Relaxed point defects in ScVO4 (I41/a)

Each is one defect in a periodic cell, named by the atoms that it adds and removes. Nearby atoms may have rearranged, and its site needn't be the most stable one. Unless it was free, the lattice is the bulk crystal's, which may come from another functional.

Ca in place of one Sc atom (CaO64Sc15V16, charge +1), loosely relaxed in r2SCAN:
96
Lattice="-9.7023 0 0 0 -9.7023 0 -4.8512 -4.8512 10.6206" pbc="T T T"
O -1.263 -6.803 0.313
O -8.437 -0.533 0.265
O -5.945 -1.983 0.431
O -6.117 -6.837 0.464
O -3.75 -5.285 0.473
O -1.075 -1.947 0.486
O -3.723 -0.403 0.473
O -8.558 -5.352 0.6
Ca -9.755 -8.617 1.224
Sc -4.864 -8.474 1.316
V -2.415 -6.037 1.308
Sc -9.684 -3.577 1.335
Sc -4.793 -3.589 1.274
V -7.229 -1.177 1.277
V -2.427 -1.204 1.312
V -7.228 -5.987 1.441
O -6.57 -9.519 2.155
O -1.587 -4.781 2.162
O -6.437 -4.657 2.155
O -3.191 -2.484 2.192
O -8.035 -2.405 2.186
O -1.769 -9.719 2.349
O -3.028 -7.326 2.308
O -8.251 -7.246 2.479
O -9.646 -6.966 2.845
O -5.755 -7.203 2.997
O -4.055 -4.791 3.095
O -10.472 -2.496 3.137
O -5.604 -2.384 3.064
O -8.929 -9.696 3.208
O -4.191 -9.564 3.154
O -8.769 -4.605 3.171
Sc -2.444 -3.624 3.925
V -4.853 -10.888 4.039
V -4.87 -6.037 3.971
Sc -7.173 -3.49 3.966
V -9.716 -10.944 4.061
Sc -7.292 -8.553 4.064
Sc -2.538 -8.589 4.076
V -9.436 -5.729 4.266
O -11.022 -5.351 4.746
O -3.551 -11.705 4.835
O -6.138 -5.248 4.828
O -8.44 -11.767 4.927
O -10.996 -10.16 4.945
O -6.175 -10.157 4.903
O -3.664 -6.9 4.877
O -8.359 -6.901 5
O -10.976 -7.703 5.674
O -6.104 -7.718 5.748
O -8.589 -4.56 5.693
O -3.587 -4.449 5.707
O -6.098 -2.856 5.735
O -8.452 -9.323 5.803
O -3.632 -9.343 5.767
O -10.981 -2.911 5.75
V -9.731 -8.486 6.621
Sc -12.177 -6.1 6.624
V -4.844 -3.683 6.618
Sc -12.137 -10.949 6.669
Sc -7.291 -10.946 6.662
V -4.882 -8.518 6.659
Sc -7.279 -6.105 6.681
V -9.753 -3.639 6.687
O -8.911 -12.094 7.536
O -4.069 -12.104 7.484
O -5.674 -9.773 7.54
O -10.528 -9.717 7.539
O -8.936 -7.258 7.548
O -4.046 -7.287 7.54
O -5.645 -4.958 7.471
O -10.555 -4.941 7.487
O -12.952 -4.918 8.331
O -8.146 -4.883 8.343
O -11.299 -12.109 8.356
O -6.494 -12.116 8.365
O -12.934 -9.844 8.428
O -8.077 -9.802 8.449
O -11.356 -7.207 8.382
O -6.484 -7.232 8.381
V -12.141 -13.367 9.231
V -12.119 -8.525 9.231
V -7.348 -13.336 9.257
Sc -4.881 -10.954 9.275
Sc -9.718 -10.905 9.302
V -7.27 -8.508 9.272
Sc -9.726 -6.069 9.286
Sc -4.846 -6.104 9.253
O -6.127 -14.218 10.062
O -10.856 -14.107 10.142
O -13.374 -12.542 10.073
O -8.604 -12.546 10.185
O -10.867 -9.271 10.154
O -5.99 -9.229 10.16
O -13.375 -7.82 10.16
O -8.487 -7.675 10.181

Ca in place of one Sc atom (CaO64Sc15V16, charge +3), loosely relaxed in r2SCAN:
96
Lattice="-9.7023 0 0 0 -9.7023 0 -4.8512 -4.8512 10.6206" pbc="T T T"
O -8.545 -0.519 0.232
O -1.339 -6.79 0.3
O -3.691 -5.24 0.454
O -1.059 -2.06 0.472
O -5.892 -1.956 0.463
O -3.706 -0.384 0.469
O -6.082 -6.759 0.552
O -8.556 -5.585 0.7
V -7.497 -1.615 0.963
Ca -9.842 -8.487 1.187
Sc -4.838 -8.505 1.237
V -2.398 -1.266 1.25
V -2.484 -6.086 1.338
Sc -4.705 -3.549 1.28
Sc -9.732 -3.796 1.368
V -7.129 -5.932 1.591
O -6.729 -9.758 2.023
O -6.486 -4.444 2.004
O -3.279 -7.387 2.214
O -1.634 -4.857 2.226
O -3.161 -2.482 2.219
O -1.616 -9.879 2.338
O -7.778 -8.848 2.26
O -8.269 -2.353 2.317
O -6.088 -7.043 3.039
O -4.231 -9.559 3.096
O -10.438 -7.286 3.109
O -8.708 -5.005 3.094
O -4.138 -4.823 3.076
O -5.661 -2.369 3.127
O -10.483 -2.704 3.225
O -8.742 -9.344 3.254
V -9.705 -11.013 3.824
V -4.852 -10.875 4.031
Sc -2.45 -8.499 3.962
V -4.933 -6.012 4.013
Sc -2.49 -3.665 4.013
Sc -7.294 -3.532 4.033
V -9.734 -6.063 4.06
Sc -7.188 -8.406 4.387
O -3.524 -11.658 4.825
O -8.441 -11.587 4.814
O -10.791 -10.144 4.794
O -3.687 -6.894 4.828
O -11.024 -5.251 4.86
O -6.17 -5.151 4.853
O -6.085 -10.043 4.972
O -8.461 -6.854 4.957
O -10.979 -7.675 5.706
O -3.656 -4.451 5.681
O -8.519 -4.338 5.712
O -6.113 -2.78 5.738
O -3.5 -9.282 5.758
O -6.044 -7.539 5.827
O -10.992 -2.846 5.792
O -8.387 -9.238 5.908
Sc -12.103 -10.926 6.646
V -4.791 -8.493 6.627
Sc -12.137 -6.039 6.634
V -4.868 -3.624 6.611
Sc -7.253 -10.875 6.696
V -9.71 -8.404 6.654
Sc -7.336 -5.97 6.664
V -9.732 -3.583 6.698
O -4.032 -12.074 7.463
O -8.89 -11.969 7.494
O -5.588 -9.711 7.531
O -10.539 -9.644 7.538
O -10.545 -4.881 7.524
O -5.678 -4.89 7.485
O -4.012 -7.306 7.601
O -8.948 -7.148 7.555
O -12.963 -4.909 8.294
O -8.153 -4.796 8.327
O -6.456 -12.074 8.372
O -11.278 -12.035 8.378
O -11.334 -7.152 8.417
O -6.511 -7.171 8.403
O -12.898 -9.815 8.489
O -8.01 -9.703 8.482
V -12.117 -13.347 9.172
Sc -9.657 -10.881 9.248
V -11.998 -8.539 9.209
Sc -4.897 -6.023 9.183
V -7.33 -13.285 9.254
Sc -4.83 -10.956 9.279
V -7.179 -8.457 9.338
Sc -9.686 -6.003 9.28
O -13.362 -12.581 10.044
O -6.17 -14.234 10.089
O -10.87 -14.07 10.132
O -8.621 -12.523 10.149
O -10.731 -9.229 10.098
O -5.841 -9.24 10.149
O -8.422 -7.617 10.227
O -13.122 -7.823 10.417

Ca in place of one Sc atom (CaO64Sc15V16, charge +2, atomic moments summing to 0.9 μB), loosely relaxed in r2SCAN:
96
Lattice="-9.7023 0 0 0 -9.7023 0 -4.8512 -4.8512 10.6206" pbc="T T T"
O -1.273 -6.793 0.294
O -8.44 -0.532 0.252
O -5.94 -1.977 0.419
O -6.112 -6.829 0.455
O -3.743 -5.281 0.461
O -1.07 -1.954 0.464
O -3.733 -0.405 0.458
O -8.555 -5.354 0.592
Ca -9.757 -8.612 1.237
Sc -4.872 -8.465 1.337
V -2.418 -6.031 1.316
Sc -4.793 -3.592 1.293
V -7.227 -1.177 1.278
V -2.43 -1.208 1.303
V -7.224 -5.987 1.442
Sc -9.673 -3.585 1.355
O -6.58 -9.522 2.155
O -1.585 -4.784 2.167
O -6.439 -4.657 2.157
O -3.183 -2.483 2.188
O -8.026 -2.398 2.185
O -1.779 -9.725 2.336
O -3.018 -7.327 2.306
O -8.253 -7.239 2.479
O -9.646 -6.954 2.838
O -5.758 -7.201 2.992
O -4.194 -9.566 3.149
O -4.051 -4.795 3.089
O -10.469 -2.491 3.131
O -5.599 -2.382 3.06
O -8.936 -9.698 3.208
O -8.766 -4.598 3.174
Sc -2.442 -3.623 3.935
V -4.852 -10.888 4.043
V -4.872 -6.037 3.971
Sc -7.168 -3.49 3.977
V -9.716 -10.945 4.067
Sc -7.3 -8.552 4.07
Sc -2.539 -8.59 4.084
V -9.437 -5.725 4.266
O -11.022 -5.349 4.75
O -3.55 -11.706 4.836
O -6.137 -5.248 4.832
O -8.438 -11.768 4.931
O -10.999 -10.158 4.944
O -6.178 -10.157 4.901
O -3.667 -6.903 4.875
O -8.367 -6.9 5
O -10.98 -7.703 5.674
O -6.108 -7.72 5.746
O -8.587 -4.558 5.695
O -3.587 -4.452 5.706
O -10.978 -2.907 5.749
O -6.092 -2.855 5.738
O -8.454 -9.323 5.805
O -3.635 -9.347 5.764
V -9.733 -8.486 6.619
Sc -12.173 -6.102 6.613
V -4.841 -3.687 6.617
Sc -12.136 -10.948 6.66
Sc -7.291 -10.947 6.656
V -4.885 -8.521 6.653
Sc -7.279 -6.105 6.67
V -9.751 -3.638 6.686
O -8.914 -12.094 7.547
O -4.066 -12.111 7.491
O -5.67 -9.776 7.543
O -10.525 -9.716 7.544
O -4.049 -7.292 7.538
O -5.646 -4.958 7.477
O -10.554 -4.935 7.493
O -8.938 -7.261 7.552
O -12.949 -4.92 8.33
O -8.142 -4.885 8.344
O -11.305 -12.11 8.358
O -6.501 -12.122 8.368
O -12.926 -9.842 8.429
O -11.361 -7.208 8.38
O -6.489 -7.242 8.379
O -8.067 -9.8 8.456
V -12.15 -13.363 9.223
V -12.115 -8.525 9.228
Sc -4.845 -6.108 9.228
V -7.351 -13.34 9.255
Sc -4.87 -10.954 9.256
Sc -9.724 -10.901 9.292
V -7.27 -8.507 9.277
Sc -9.724 -6.073 9.263
O -6.135 -14.222 10.079
O -13.378 -12.548 10.083
O -10.867 -14.11 10.158
O -8.608 -12.552 10.203
O -10.861 -9.26 10.162
O -5.977 -9.231 10.18
O -13.373 -7.812 10.169
O -8.481 -7.672 10.192

Ca in place of one Sc atom (CaO128Sc31V32, charge -1), relaxed in r2SCAN:
192
Lattice="9.7023 9.7023 0 -9.7023 9.7023 0 0 9.7023 10.6206" pbc="T T T"
O -1.258 2.941 0.343
O -8.437 9.194 0.343
O -3.717 4.432 0.445
O -5.982 7.699 0.445
O 3.693 7.694 0.448
O -3.683 9.288 0.445
O 1.153 9.283 0.448
O 3.689 12.545 0.443
O -1.147 12.553 0.446
O -3.688 14.141 0.448
O 1.127 4.428 0.464
O -1.151 7.716 0.455
O 5.989 9.277 0.462
O -5.98 12.558 0.46
O 1.156 14.12 0.455
O -1.123 17.411 0.463
Ca 0.003 1.216 1.327
V 2.441 3.662 1.32
Sc -4.849 6.066 1.321
Sc -0.002 6.063 1.335
V -7.252 8.48 1.333
V -2.424 8.494 1.332
V 2.423 8.489 1.323
Sc -4.85 10.92 1.322
Sc 0.003 10.917 1.328
Sc 4.856 10.913 1.322
V -2.419 13.344 1.323
V 2.429 13.338 1.33
V 7.256 13.354 1.332
Sc -4.849 15.768 1.335
Sc 0.005 15.772 1.334
V -2.434 18.173 1.326
O -1.639 4.932 2.194
O -3.22 7.226 2.208
O 1.631 7.23 2.212
O -6.487 9.792 2.193
O -1.632 9.767 2.208
O 3.203 9.762 2.2
O 6.494 12.04 2.191
O -3.197 12.071 2.2
O 1.639 12.067 2.208
O -6.483 14.636 2.21
O -1.627 14.604 2.211
O 3.225 14.607 2.206
O -3.216 16.9 2.211
O 1.643 16.902 2.195
O -7.973 12.179 2.312
O -1.72 19.359 2.315
O 0.775 4.94 3.133
O -0.797 7.235 3.106
O 4.058 7.231 3.106
O -4.053 9.755 3.097
O 0.789 9.762 3.101
O 5.589 9.775 3.131
O -5.582 12.06 3.133
O -0.782 12.076 3.101
O 4.062 12.081 3.098
O -4.054 14.605 3.104
O 0.803 14.602 3.104
O 5.652 14.605 3.097
O -0.771 16.895 3.132
O 4.057 16.933 3.098
O 8.874 12.139 3.174
O 0.836 19.398 3.175
Sc -2.42 6.066 3.981
Sc 2.427 6.066 3.983
V -4.847 8.495 3.98
V 0 8.497 3.985
Sc -7.265 10.922 3.996
Sc -2.421 10.922 3.977
Sc 2.43 10.915 3.977
V -4.835 13.345 4.002
V 0.008 13.341 3.985
V 4.855 13.343 3.98
Sc -2.422 15.769 3.982
Sc 2.427 15.769 3.98
V -4.861 18.193 4.002
V -0.003 18.173 4.027
Sc -2.432 20.616 3.997
V 0.009 23.066 4.027
O 1.265 7.698 4.864
O -1.274 9.285 4.857
O 3.562 9.278 4.873
O 1.281 12.55 4.855
O -3.554 12.557 4.872
O 6.123 12.556 4.861
O -6.121 14.131 4.867
O -1.258 14.138 4.865
O 3.589 14.136 4.861
O 8.437 14.164 4.902
O -3.577 17.406 4.867
O 1.271 17.372 4.9
O 6.119 17.4 4.86
O -1.26 18.993 4.907
O 3.587 18.981 4.862
O 1.267 22.246 4.905
O -3.587 10.124 5.744
O 1.263 10.126 5.741
O -1.256 11.708 5.74
O 3.593 11.709 5.745
O -1.271 6.869 5.762
O -6.107 11.705 5.763
O -8.431 14.975 5.762
O -3.582 14.977 5.755
O 1.276 14.964 5.761
O 6.119 14.978 5.755
O -6.116 16.559 5.757
O -1.268 16.561 5.764
O 3.587 16.556 5.757
O -3.59 19.831 5.763
O 1.281 19.822 5.782
O -1.275 21.416 5.782
Sc -2.431 8.492 6.634
Sc 2.422 8.491 6.634
V 0.003 10.916 6.63
V 4.849 10.924 6.645
Sc -2.417 13.341 6.633
Sc 2.435 13.34 6.634
Sc 7.28 13.349 6.642
V -4.849 15.766 6.637
V 0.01 15.771 6.63
V 4.853 15.766 6.637
V 9.696 15.763 6.631
Sc -2.423 18.199 6.644
Sc 2.426 18.185 6.643
V 0.002 20.618 6.645
V 4.857 20.609 6.644
Sc 2.427 23.038 6.642
O -0.794 9.639 7.494
O -4.056 12.184 7.513
O 0.799 12.194 7.494
O -5.639 14.5 7.519
O -0.785 14.51 7.513
O 4.065 14.501 7.52
O -8.912 17.026 7.512
O -4.059 17.033 7.52
O 0.794 17.029 7.53
O 5.641 17.031 7.519
O -5.641 19.348 7.514
O 4.049 19.345 7.515
O -0.788 19.359 7.536
O -4.045 21.891 7.514
O 0.793 21.879 7.534
O -0.79 24.209 7.532
O 1.63 9.655 8.372
O -1.626 12.182 8.369
O 3.251 12.185 8.375
O -3.211 14.496 8.409
O 1.643 14.501 8.416
O 6.487 14.504 8.416
O -6.487 17.04 8.409
O 3.221 17.033 8.416
O 8.066 17.038 8.414
O -1.638 17.061 8.404
O 1.635 19.344 8.422
O 6.456 19.348 8.374
O -3.216 19.358 8.413
O -1.63 21.897 8.42
O 3.223 21.881 8.411
O 1.643 24.179 8.404
V -2.447 10.922 9.246
Sc 0.007 8.484 9.279
V 2.452 10.911 9.252
Sc -4.847 13.342 9.293
Sc -0.002 13.352 9.28
V -7.272 15.756 9.276
V -2.425 15.781 9.276
V 2.427 15.769 9.298
Sc -4.849 18.195 9.293
Sc -0.001 18.194 9.298
Sc 4.853 18.195 9.295
V -2.417 20.624 9.292
V 2.425 20.618 9.293
Sc -4.847 23.043 9.295
Sc 0.006 23.046 9.298
V -2.421 25.473 9.297
O 1.227 11.752 10.103
O -1.14 15.035 10.144
O -5.971 19.846 10.144
O 8.484 19.791 10.098
O 5.98 21.393 10.143
O 1.145 26.206 10.145
O 3.691 14.97 10.179
O -3.685 16.564 10.173
O 1.165 16.563 10.18
O 6.017 16.567 10.179
O -1.152 19.834 10.175
O 3.688 19.82 10.171
O -3.679 21.42 10.172
O 1.16 21.407 10.176
O -1.16 24.679 10.179
O 3.69 24.675 10.171

Ca in place of one Sc atom (CaO128Sc31V32, atomic moments summing to 0.9 μB), relaxed in r2SCAN:
192
Lattice="9.7023 9.7023 0 -9.7023 9.7023 0 0 9.7023 10.6206" pbc="T T T"
O -1.256 2.941 0.342
O -8.443 9.193 0.341
O -3.718 4.435 0.442
O -5.983 7.696 0.441
O 3.69 7.697 0.446
O -3.685 9.285 0.443
O 1.153 9.28 0.446
O 3.688 12.547 0.441
O -1.151 12.553 0.444
O -3.689 14.135 0.447
O 1.129 4.423 0.462
O -1.153 7.713 0.451
O 5.986 9.275 0.459
O -5.981 12.557 0.457
O 1.154 14.12 0.451
O -1.128 17.413 0.461
Ca 0.001 1.215 1.326
V 2.441 3.659 1.323
Sc -4.851 6.065 1.321
Sc 0 6.06 1.333
V -7.255 8.478 1.329
V -2.425 8.493 1.33
V 2.422 8.488 1.325
Sc -4.853 10.917 1.322
Sc 0.001 10.916 1.328
Sc 4.856 10.915 1.321
V -2.421 13.342 1.324
V 2.427 13.337 1.329
V 7.256 13.355 1.329
Sc -4.851 15.767 1.333
Sc 0 15.772 1.332
V -2.438 18.172 1.327
O -1.64 4.93 2.198
O -3.217 7.226 2.211
O 1.632 7.229 2.215
O -6.492 9.788 2.194
O -1.635 9.763 2.211
O 3.204 9.762 2.204
O 6.496 12.043 2.193
O -3.201 12.07 2.206
O 1.639 12.069 2.211
O -6.481 14.633 2.214
O -1.631 14.603 2.213
O 3.219 14.606 2.209
O -3.221 16.901 2.215
O 1.641 16.903 2.198
O -7.975 12.173 2.312
O -1.723 19.362 2.315
O 0.775 4.937 3.126
O -0.793 7.232 3.101
O 4.055 7.229 3.101
O -4.058 9.754 3.094
O 0.789 9.761 3.096
O 5.589 9.773 3.122
O -5.586 12.06 3.124
O -0.785 12.075 3.096
O 4.064 12.08 3.094
O -4.053 14.605 3.099
O 0.797 14.602 3.099
O 5.648 14.604 3.094
O -0.774 16.896 3.126
O 4.058 16.932 3.095
O 8.877 12.135 3.169
O 0.829 19.399 3.17
Sc -2.42 6.064 3.985
V -4.848 8.492 3.981
V 0 8.496 3.984
V 4.839 8.49 3.998
Sc -2.424 10.919 3.982
Sc 2.429 10.915 3.982
V -4.835 13.344 3.998
V 0.004 13.34 3.984
V 4.852 13.344 3.982
Sc -7.277 15.766 3.987
Sc -2.424 15.769 3.987
Sc 2.424 15.77 3.985
V -0.004 18.173 4.026
Sc -2.43 20.616 4
Sc 2.433 20.622 4
V 0.006 23.064 4.026
O 1.265 7.699 4.863
O -1.273 9.283 4.857
O 3.565 9.278 4.873
O -3.56 12.554 4.871
O 1.276 12.55 4.855
O 6.12 12.557 4.862
O -6.118 14.129 4.866
O -1.261 14.134 4.864
O 3.584 14.134 4.862
O 8.434 14.162 4.902
O -3.582 17.406 4.866
O 1.27 17.372 4.901
O 6.12 17.401 4.861
O -1.263 18.99 4.907
O 3.586 18.978 4.864
O 1.266 22.247 4.905
O -3.588 10.124 5.742
O 1.262 10.126 5.738
O -1.259 11.707 5.738
O 3.591 11.708 5.744
O -1.271 6.867 5.76
O -6.111 11.703 5.761
O -8.435 14.975 5.76
O -3.583 14.977 5.756
O 1.272 14.965 5.759
O 6.117 14.979 5.754
O -6.118 16.557 5.757
O -1.267 16.559 5.762
O 3.586 16.555 5.755
O -3.589 19.831 5.76
O 1.276 19.823 5.78
O -1.274 21.414 5.78
Sc -2.431 8.493 6.635
Sc 2.42 8.491 6.635
V 0.001 10.915 6.628
V 4.849 10.922 6.642
Sc -2.419 13.34 6.635
Sc 2.433 13.338 6.635
Sc 7.279 13.348 6.642
V -4.851 15.766 6.638
V 0.008 15.768 6.633
V 4.851 15.766 6.637
V 9.696 15.764 6.634
Sc -2.424 18.198 6.642
Sc 2.424 18.185 6.642
V 0 20.618 6.647
V 4.854 20.609 6.641
Sc 2.425 23.037 6.642
O -0.794 9.641 7.497
O -4.059 12.182 7.514
O 0.796 12.19 7.496
O -5.64 14.499 7.519
O -0.786 14.506 7.515
O 4.064 14.5 7.521
O -8.915 17.028 7.514
O -4.061 17.033 7.519
O 0.792 17.028 7.531
O 5.639 17.031 7.52
O -5.641 19.35 7.515
O 4.049 19.346 7.516
O -0.79 19.358 7.538
O -4.047 21.888 7.516
O 0.791 21.879 7.537
O -0.791 24.207 7.533
O 1.63 9.654 8.37
O -1.628 12.181 8.368
O 3.249 12.184 8.374
O -3.212 14.499 8.41
O 1.643 14.501 8.413
O 6.486 14.501 8.415
O -6.488 17.036 8.409
O 3.218 17.034 8.414
O 8.063 17.035 8.413
O -1.637 17.056 8.403
O 1.634 19.346 8.42
O 6.455 19.347 8.373
O -3.215 19.357 8.414
O -1.632 21.893 8.419
O 3.219 21.882 8.412
O 1.64 24.183 8.404
V -2.447 10.921 9.247
Sc 0.005 8.486 9.276
V 2.45 10.911 9.252
Sc -4.848 13.341 9.288
Sc -0.001 13.348 9.277
Sc 4.852 13.339 9.29
V -7.274 15.755 9.279
V -2.426 15.781 9.278
V 2.427 15.769 9.297
Sc -4.85 18.195 9.288
Sc -0.001 18.192 9.293
Sc 4.853 18.195 9.29
V -2.419 20.622 9.293
V 2.424 20.618 9.293
Sc 0.004 23.046 9.293
V -2.424 25.47 9.295
O 1.225 11.745 10.107
O -5.974 19.844 10.149
O 8.483 19.793 10.103
O 5.98 21.393 10.148
O -1.143 15.032 10.151
O 3.689 14.972 10.18
O -3.687 16.564 10.176
O 1.163 16.558 10.182
O 6.015 16.562 10.18
O -1.154 19.832 10.18
O 3.687 19.823 10.175
O -3.682 21.414 10.177
O 1.158 21.406 10.181
O -1.16 24.68 10.181
O 3.69 24.673 10.175
O 1.145 26.207 10.152

Ca in place of one Sc atom (CaO64Sc15V16, charge +3), loosely relaxed in HSE06:
96
Lattice="-9.7023 0 0 0 -9.7023 0 -4.8512 -4.8512 10.6206" pbc="T T T"
O -8.549 -0.548 0.228
O -1.327 -6.762 0.319
O -3.69 -5.26 0.461
O -5.907 -1.969 0.457
O -1.077 -2.044 0.484
O -3.695 -0.408 0.462
O -6.065 -6.757 0.557
O -8.528 -5.594 0.723
V -7.501 -1.63 0.953
Ca -9.849 -8.479 1.177
Sc -4.808 -8.527 1.216
V -2.48 -6.081 1.335
Sc -4.695 -3.554 1.273
V -2.402 -1.269 1.266
Sc -9.742 -3.803 1.365
V -7.101 -5.939 1.581
O -6.762 -9.775 2.022
O -6.464 -4.463 1.999
O -3.264 -7.39 2.2
O -1.656 -4.848 2.215
O -3.159 -2.485 2.213
O -1.647 -9.86 2.319
O -7.787 -8.872 2.261
O -8.256 -2.383 2.292
O -6.1 -7.038 3.044
O -4.247 -9.558 3.102
O -10.427 -7.273 3.13
O -8.731 -4.992 3.118
O -4.144 -4.817 3.093
O -8.722 -9.357 3.235
O -10.483 -2.685 3.23
O -5.649 -2.366 3.15
V -9.695 -11.012 3.823
V -4.859 -10.868 4.035
Sc -2.466 -8.483 3.962
V -4.946 -6.007 3.993
Sc -2.487 -3.65 4.023
Sc -7.292 -3.538 4.045
V -9.731 -6.059 4.068
Sc -7.202 -8.409 4.405
O -8.442 -11.591 4.795
O -3.53 -11.629 4.823
O -10.775 -10.156 4.768
O -3.71 -6.869 4.808
O -6.167 -5.166 4.844
O -11.02 -5.253 4.861
O -6.093 -10.061 4.97
O -8.461 -6.843 4.962
O -10.984 -7.688 5.717
O -3.648 -4.411 5.704
O -8.514 -4.324 5.732
O -3.504 -9.251 5.774
O -6.052 -7.564 5.847
O -10.991 -2.847 5.811
O -6.118 -2.803 5.76
O -8.392 -9.236 5.917
V -4.791 -8.483 6.644
V -9.717 -8.411 6.649
Sc -12.131 -6.024 6.644
V -4.864 -3.615 6.619
Sc -12.113 -10.927 6.658
Sc -7.246 -10.873 6.699
Sc -7.333 -5.977 6.673
V -9.731 -3.581 6.693
O -4.051 -12.058 7.458
O -8.894 -11.977 7.486
O -10.523 -9.656 7.516
O -5.572 -9.706 7.528
O -8.968 -7.162 7.546
O -10.524 -4.876 7.519
O -5.663 -4.89 7.474
O -4.034 -7.282 7.591
O -12.942 -4.896 8.301
O -8.131 -4.815 8.336
O -6.469 -12.065 8.383
O -11.289 -12.035 8.39
O -11.352 -7.162 8.425
O -6.523 -7.172 8.419
O -12.89 -9.8 8.499
O -7.988 -9.707 8.49
V -12.112 -13.342 9.18
V -7.331 -13.288 9.236
Sc -9.646 -10.884 9.23
V -11.996 -8.539 9.225
Sc -4.909 -6.001 9.166
Sc -4.835 -10.946 9.271
V -7.182 -8.459 9.339
Sc -9.688 -6.01 9.269
O -13.36 -12.586 10.025
O -6.16 -14.197 10.066
O -10.869 -14.065 10.126
O -8.611 -12.54 10.131
O -10.727 -9.236 10.074
O -5.847 -9.227 10.145
O -8.431 -7.649 10.212
O -13.119 -7.846 10.418

Ca in place of one Sc atom (CaO64Sc15V16, charge +1), loosely relaxed in HSE06:
96
Lattice="-9.7023 0 0 0 -9.7023 0 -4.8512 -4.8512 10.6206" pbc="T T T"
O -1.26 -6.771 0.32
O -8.44 -0.551 0.28
O -5.947 -1.979 0.44
O -6.126 -6.825 0.482
O -3.745 -5.302 0.486
O -1.084 -1.935 0.49
O -3.723 -0.419 0.483
O -8.54 -5.35 0.606
Ca -9.759 -8.612 1.226
Sc -4.868 -8.485 1.314
V -2.408 -6.036 1.316
Sc -9.693 -3.565 1.335
Sc -4.791 -3.601 1.267
V -7.233 -1.184 1.274
V -2.434 -1.21 1.316
V -7.229 -5.984 1.442
O -6.442 -4.667 2.145
O -6.579 -9.535 2.151
O -1.592 -4.775 2.154
O -3.184 -2.493 2.182
O -8.024 -2.405 2.178
O -1.791 -9.731 2.34
O -3.001 -7.326 2.304
O -8.247 -7.243 2.485
O -9.608 -6.96 2.846
O -5.723 -7.218 3.015
O -4.061 -4.794 3.109
O -10.465 -2.493 3.144
O -5.59 -2.395 3.08
O -8.946 -9.703 3.221
O -4.198 -9.576 3.162
O -8.765 -4.595 3.192
Sc -2.446 -3.624 3.922
V -4.857 -10.893 4.037
V -4.865 -6.039 3.97
Sc -7.168 -3.484 3.974
V -9.718 -10.944 4.062
Sc -7.293 -8.554 4.065
Sc -2.551 -8.594 4.084
V -9.421 -5.718 4.267
O -10.994 -5.353 4.738
O -3.558 -11.691 4.828
O -6.125 -5.258 4.819
O -8.436 -11.748 4.914
O -10.999 -10.175 4.935
O -6.174 -10.171 4.89
O -3.658 -6.884 4.871
O -8.346 -6.873 4.994
O -10.978 -7.718 5.683
O -8.589 -4.548 5.699
O -3.583 -4.434 5.723
O -6.101 -2.874 5.747
O -8.452 -9.302 5.81
O -3.632 -9.329 5.776
O -6.104 -7.736 5.757
O -10.979 -2.922 5.762
V -9.733 -8.486 6.62
Sc -12.176 -6.104 6.63
V -4.843 -3.684 6.617
Sc -12.137 -10.945 6.672
Sc -7.298 -10.946 6.66
V -4.883 -8.516 6.657
Sc -7.28 -6.104 6.683
V -9.757 -3.644 6.682
O -8.929 -12.098 7.518
O -4.085 -12.103 7.472
O -5.663 -9.77 7.524
O -10.513 -9.718 7.525
O -8.958 -7.257 7.535
O -4.069 -7.28 7.527
O -5.634 -4.953 7.461
O -10.547 -4.94 7.475
O -12.941 -4.916 8.345
O -11.314 -12.104 8.365
O -6.516 -12.112 8.374
O -12.926 -9.838 8.431
O -11.376 -7.214 8.391
O -6.501 -7.227 8.389
O -8.138 -4.886 8.352
O -8.064 -9.797 8.454
V -12.14 -13.362 9.229
V -12.123 -8.527 9.236
V -7.353 -13.337 9.252
Sc -9.709 -10.906 9.3
Sc -4.884 -10.95 9.264
V -7.272 -8.504 9.271
Sc -9.733 -6.074 9.285
Sc -4.851 -6.101 9.252
O -6.132 -14.194 10.05
O -10.864 -14.099 10.131
O -13.369 -12.549 10.06
O -10.866 -9.264 10.137
O -5.995 -9.212 10.145
O -8.607 -12.563 10.176
O -13.375 -7.828 10.151
O -8.493 -7.693 10.17
